Relaxed structures: P41212 TeO2(110) on I41/a SrWO4(112)

1 cell of TeO2(110) on 1 of SrWO4(112), with [1-10] along [11-1]; the film is strained by +4.3% and +0.6% in the plane and +0.3% along its normal. The learned potential PET-MAD placed the film on the substrate, for up to three pairs of terminations. DFT then relaxed up to 6 Å on each side of the interface, with the rest of the substrate held and the rest of the film rigid, and the same atoms of each slab alone.

The interface (96 O, 12 Sr, 24 Te and 12 W atoms), relaxed in r2SCAN+rVV10:
144
Lattice="7.0481 0 0 0 7.6455 0 0 0 56" pbc="T T F"
O 0.412 5.952 7.302
O 4.269 6.237 8.178
O 2.086 0.454 8.39
O 4.717 1.527 8.615
W 3.707 0.066 8.975
W 0.207 5.671 8.982
Sr 0.127 1.768 9.098
Sr 3.834 3.918 9.056
O 6.275 4.153 9.127
O 1.817 5.256 9.677
O 6.576 7.141 9.804
O 2.302 2.357 10.454
O 3.682 7.384 10.751
O 6.411 2.35 11.394
O 4.212 4.211 11.52
O 6.829 5.242 11.969
W 2.287 1.934 12.19
W 5.805 3.809 12.221
Sr 2.279 5.761 12.179
Sr 5.789 7.618 12.202
O 1.265 0.487 12.412
O 3.897 1.601 12.887
O 1.638 3.361 13.045
O 4.396 6.084 13.673
O 5.758 3.473 13.968
O 1.468 6.196 14.596
O 6.26 0.35 14.745
O 1.848 1.449 15.184
W 0.828 0 15.426
Sr 4.352 1.911 15.426
Sr 0.828 3.823 15.426
W 4.352 5.734 15.426
O 3.332 4.285 15.668
O 5.968 5.384 16.108
O 3.711 7.183 16.257
O 6.47 2.261 16.884
O 0.783 7.295 17.18
O 3.542 2.373 17.808
O 1.285 4.173 17.956
O 3.922 5.272 18.396
Sr 2.901 0 18.638
W 6.425 1.911 18.638
W 2.901 3.823 18.638
Sr 6.425 5.734 18.638
O 5.405 0.462 18.88
O 0.994 1.561 19.319
O 5.785 3.361 19.468
O 1.495 6.084 20.096
O 2.857 3.473 20.392
O 5.613 6.208 21.032
O 3.338 0.321 21.151
O 5.974 1.442 21.618
Sr 1.435 1.919 21.831
W 4.947 0 21.854
Sr 4.985 3.838 21.87
W 1.472 5.742 21.851
O 0.446 4.307 22.116
O 3.073 5.382 22.551
O 0.835 7.186 22.687
O 3.551 2.229 23.216
O 4.897 7.287 23.605
O 0.692 2.362 24.237
O 5.481 4.262 24.432
O 1.042 5.301 24.931
W 3.559 1.91 24.981
Sr 0.002 7.626 25.018
W 0.045 3.811 25.087
Sr 3.529 5.71 25.143
O 2.552 0.496 25.468
O 5.195 1.607 25.606
O 2.974 3.338 25.835
O 7.016 3.431 26.797
O 5.136 6.648 26.796
O 0.082 0.6 27.597
Te 5.206 0.386 27.987
Te 1.457 1.908 28.093
O 2.445 0.603 29.065
O 0.58 2.663 29.525
O 5.499 7.124 29.631
O 4.642 4.268 29.85
O 0.12 5.316 30.731
O 3.007 6.268 30.837
Te 5.04 5.669 30.923
Te 1.888 0.1 31.117
Te 1.21 3.901 31.266
Te 5.075 2.131 31.422
O 2.982 1.551 31.596
O 6.994 2.692 31.986
O 4.475 3.539 32.54
O 5.434 0.658 32.55
O 1.223 4.521 33.222
O 1.901 7.334 33.188
O 3.649 5.493 34.221
O 6.508 6.4 34.231
Te 1.557 5.939 34.415
Te 5.352 0.212 34.593
Te 4.805 4.033 34.582
Te 1.554 2.113 34.76
O 3.65 2.573 34.937
O 6.508 1.673 34.951
O 1.945 0.662 35.911
O 1.176 3.582 35.895
O 4.692 4.484 36.651
O 5.459 7.404 36.661
O 0.125 5.493 37.607
O 2.984 6.4 37.617
Te 5.081 5.939 37.801
Te 1.828 0.212 37.978
Te 1.281 4.033 37.968
Te 5.078 2.113 38.146
O 2.984 1.673 38.337
O 0.126 2.573 38.323
O 5.47 0.662 39.297
O 4.7 3.582 39.281
O 1.167 4.484 40.037
O 1.935 7.404 40.047
O 3.649 5.493 40.993
O 6.508 6.4 41.003
Te 1.557 5.939 41.187
Te 5.352 0.212 41.364
Te 4.805 4.033 41.354
Te 1.554 2.113 41.532
O 6.508 1.673 41.723
O 3.65 2.573 41.709
O 1.903 0.667 42.703
O 1.178 3.535 42.721
O 4.689 4.573 43.401
O 5.558 7.41 43.416
O 0.172 5.47 44.325
O 3.067 6.473 44.382
Te 5.143 5.98 44.598
Te 1.885 0.252 44.8
Te 1.349 4.042 44.76
Te 5.181 1.968 44.902
O 3.064 1.694 44.995
O 0.182 2.654 45.237
O 5.514 0.619 46.078
O 4.665 3.457 46.111
O 1.2 4.735 46.837
O 2.17 7.466 46.889
O 3.988 5.493 47.702
Te 2.096 5.936 47.94
Te 4.724 3.681 48.03
O 3.222 2.927 48.67

The strained slab of P41212 TeO2(110) alone (48 O and 24 Te atoms), relaxed in r2SCAN+rVV10:
72
Lattice="7.0481 0 0 0 7.6455 0 0 0 34.56" pbc="T T F"
O 6.842 6.782 6.566
Te 1.001 2.148 7.333
Te 5.391 7.565 7.253
O 6.166 1.693 7.58
O 1.904 0.945 8.404
O 0.94 3.667 8.375
O 5.496 7.297 9.15
O 4.654 4.488 9.165
O 2.928 6.505 10.019
O 0.044 5.535 10.26
Te 4.98 5.809 10.353
Te 1.763 0.236 10.507
Te 1.221 4.1 10.469
Te 5.015 2.174 10.667
O 2.942 1.656 10.915
O 0.044 2.681 10.872
O 5.471 0.773 11.85
O 4.591 3.599 11.838
O 1.195 4.523 12.549
O 1.93 7.373 12.524
O 3.639 5.514 13.527
O 6.497 6.421 13.538
Te 1.547 5.96 13.721
Te 5.342 0.233 13.899
Te 4.795 4.054 13.889
Te 1.544 2.134 14.066
O 3.64 2.594 14.243
O 6.498 1.694 14.257
O 1.935 0.683 15.218
O 1.166 3.603 15.201
O 4.681 4.505 15.957
O 5.449 7.425 15.967
O 0.115 5.514 16.913
O 2.973 6.421 16.924
Te 5.071 5.96 17.107
Te 1.818 0.233 17.285
Te 1.27 4.054 17.275
Te 5.068 2.134 17.453
O 2.974 1.694 17.643
O 0.116 2.594 17.629
O 5.46 0.683 18.604
O 4.69 3.603 18.587
O 1.157 4.505 19.343
O 1.925 7.425 19.353
O 3.639 5.514 20.299
O 6.497 6.421 20.309
Te 1.547 5.96 20.493
Te 5.342 0.233 20.671
Te 4.795 4.054 20.66
Te 1.544 2.134 20.838
O 6.498 1.694 21.029
O 3.64 2.594 21.015
O 1.893 0.688 22.009
O 1.167 3.556 22.027
O 4.679 4.594 22.708
O 5.548 7.431 22.723
O 0.162 5.491 23.631
O 3.056 6.494 23.688
Te 5.133 6.001 23.904
Te 1.875 0.273 24.107
Te 1.339 4.063 24.066
Te 5.171 1.989 24.208
O 3.054 1.715 24.301
O 0.172 2.675 24.543
O 5.504 0.639 25.384
O 4.655 3.478 25.418
O 1.19 4.756 26.143
O 2.159 7.487 26.195
O 3.978 5.513 27.008
Te 2.086 5.957 27.246
Te 4.714 3.702 27.336
O 3.212 2.948 27.976

The interface (96 O, 12 Sr, 24 Te and 12 W atoms), relaxed in r2SCAN+rVV10:
144
Lattice="7.0481 0 0 0 7.6455 0 0 0 56" pbc="T T F"
O 0.412 5.952 7.563
O 4.269 6.237 8.439
O 2.086 0.454 8.65
O 4.717 1.527 8.875
W 3.707 0.066 9.235
W 0.207 5.671 9.243
Sr 3.834 3.918 9.316
Sr 0.127 1.768 9.358
O 6.275 4.153 9.388
O 1.817 5.256 9.938
O 6.576 7.141 10.065
O 2.302 2.357 10.715
O 3.682 7.384 11.011
O 6.411 2.35 11.655
O 4.212 4.211 11.781
O 6.829 5.242 12.229
Sr 2.279 5.761 12.44
W 2.287 1.934 12.451
W 5.805 3.809 12.482
Sr 5.789 7.618 12.462
O 1.265 0.487 12.673
O 3.897 1.601 13.147
O 1.638 3.361 13.306
O 4.396 6.084 13.933
O 5.758 3.473 14.229
O 1.468 6.196 14.857
O 6.26 0.35 15.006
O 1.848 1.449 15.445
W 0.828 0 15.687
Sr 4.352 1.911 15.687
Sr 0.828 3.823 15.687
W 4.352 5.734 15.687
O 3.332 4.285 15.929
O 5.968 5.384 16.368
O 3.711 7.183 16.517
O 6.47 2.261 17.145
O 0.783 7.295 17.441
O 3.542 2.373 18.068
O 1.285 4.173 18.217
O 3.922 5.272 18.657
Sr 2.901 0 18.899
W 6.425 1.911 18.899
W 2.901 3.823 18.899
Sr 6.425 5.734 18.899
O 5.405 0.462 19.141
O 0.994 1.561 19.58
O 5.785 3.361 19.729
O 1.495 6.084 20.357
O 2.857 3.473 20.652
O 5.639 6.19 21.283
O 3.37 0.336 21.428
O 6.002 1.443 21.871
Sr 1.456 1.911 22.119
Sr 4.98 3.805 22.113
W 1.466 5.737 22.109
W 4.987 7.637 22.104
O 0.459 4.29 22.382
O 3.083 5.386 22.78
O 0.839 7.172 22.969
O 3.505 2.261 23.578
O 4.952 7.291 23.85
O 0.72 2.351 24.539
O 5.493 4.29 24.58
O 1.073 5.281 25.192
Sr 0.032 0.057 25.349
W 3.533 1.909 25.339
W 0.019 3.827 25.31
Sr 3.601 5.68 25.259
O 2.628 0.4 25.784
O 5.202 1.685 25.827
O 2.953 3.343 26.226
O 5.47 6.68 26.934
O 6.926 3.567 27.034
Te 1.845 4.624 28.268
Te 4.38 7.135 28.34
O 3.747 5.298 28.376
O 1.933 3.058 29.247
O 1.355 5.83 29.615
O 5.696 6.981 29.735
O 4.959 2.046 30.093
O 0.452 1.021 30.911
O 3.274 7.53 30.867
Te 5.478 0.692 31.181
Te 1.72 2.4 31.292
Te 5.432 4.306 31.517
Te 2.075 6.237 31.515
O 3.287 4.766 31.645
O 0.475 3.749 31.693
O 5.052 2.9 32.725
O 5.879 5.708 32.704
O 1.668 1.904 33.375
O 2.569 6.749 33.54
O 7.023 0.091 34.441
O 4.164 0.998 34.431
Te 2.072 0.552 34.625
Te 5.32 2.458 34.792
Te 5.868 6.279 34.802
Te 2.069 4.378 34.97
O 4.165 3.918 35.147
O 7.023 4.818 35.161
O 1.691 2.909 36.105
O 2.461 5.829 36.121
O 5.207 2.007 36.861
O 5.974 6.733 36.871
O 3.499 0.091 37.827
O 0.64 0.998 37.816
Te 5.596 0.552 38.011
Te 1.796 2.458 38.178
Te 2.344 6.279 38.188
Te 5.593 4.378 38.356
O 0.641 3.918 38.532
O 3.499 4.818 38.547
O 5.215 2.909 39.491
O 5.985 5.829 39.507
O 1.683 2.007 40.247
O 2.45 6.733 40.257
O 7.023 0.091 41.213
O 4.164 0.998 41.202
Te 2.072 0.552 41.397
Te 5.32 2.458 41.564
Te 5.868 6.279 41.574
Te 2.069 4.378 41.742
O 4.165 3.918 41.918
O 7.023 4.818 41.933
O 1.652 2.907 42.849
O 2.438 5.754 42.993
O 5.215 1.918 43.618
O 6.101 6.731 43.648
O 3.561 0.024 44.561
O 0.667 1.114 44.738
Te 5.609 0.507 44.823
Te 1.84 2.587 44.941
Te 2.303 6.324 45.045
O 0.63 4.014 45.204
Te 5.621 4.535 45.166
O 3.465 4.93 45.518
O 5.277 2.904 46.351
O 6.019 5.841 46.355
O 1.886 2.494 47.065
O 2.212 7.191 47.079
O 6.81 1.038 48.003
Te 1.95 1.002 48.182
Te 5.568 2.44 48.191
O 4.091 1.311 48.39

The strained slab of P41212 TeO2(110) alone (48 O and 24 Te atoms), relaxed in r2SCAN+rVV10:
72
Lattice="7.0481 0 0 0 7.6455 0 0 0 33.6" pbc="T T F"
O 0.079 5.147 6.603
Te 2.191 4.815 6.823
Te 5.65 6.261 6.799
O 4.396 4.891 6.937
O 1.944 3.359 7.912
O 2.273 6.294 7.941
O 5.196 1.982 8.587
O 5.908 6.727 8.63
O 0.698 1.105 9.476
O 3.529 0.185 9.793
Te 5.578 0.717 9.802
Te 1.857 2.494 9.957
Te 2.326 6.404 10.058
Te 5.606 4.34 10.168
O 3.497 4.94 10.249
O 0.603 3.84 10.405
O 5.114 2.917 11.326
O 6.004 5.741 11.363
O 1.721 1.925 11.996
O 2.509 6.731 12.132
O 4.19 1.003 13.044
O 0.001 0.095 13.055
Te 2.099 0.556 13.239
Te 5.346 2.462 13.406
Te 5.894 6.283 13.416
Te 2.095 4.382 13.584
O 4.192 3.923 13.76
O 0.002 4.822 13.775
O 1.718 2.913 14.719
O 2.487 5.833 14.735
O 5.233 2.011 15.475
O 6 6.737 15.485
O 3.525 0.095 16.441
O 0.666 1.003 16.43
Te 5.623 0.556 16.625
Te 1.822 2.462 16.792
Te 2.37 6.283 16.802
Te 5.62 4.382 16.97
O 0.668 3.923 17.146
O 3.526 4.822 17.161
O 5.242 2.913 18.105
O 6.011 5.833 18.121
O 1.709 2.011 18.861
O 2.476 6.737 18.871
O 0.001 0.095 19.827
O 4.19 1.003 19.816
Te 2.099 0.556 20.01
Te 5.346 2.462 20.178
Te 5.894 6.283 20.188
Te 2.095 4.382 20.356
O 4.192 3.923 20.532
O 0.002 4.822 20.547
O 1.679 2.912 21.463
O 2.464 5.759 21.607
O 5.241 1.923 22.232
O 6.128 6.736 22.262
O 3.587 0.028 23.175
Te 5.636 0.511 23.437
O 0.694 1.119 23.352
Te 1.866 2.591 23.555
Te 2.329 6.328 23.659
O 0.657 4.019 23.818
Te 5.647 4.539 23.78
O 3.491 4.934 24.132
O 5.303 2.909 24.965
O 6.045 5.846 24.969
O 1.912 2.499 25.679
O 2.238 7.195 25.693
O 6.837 1.042 26.617
Te 1.977 1.007 26.796
Te 5.595 2.444 26.805
O 4.117 1.316 27.005
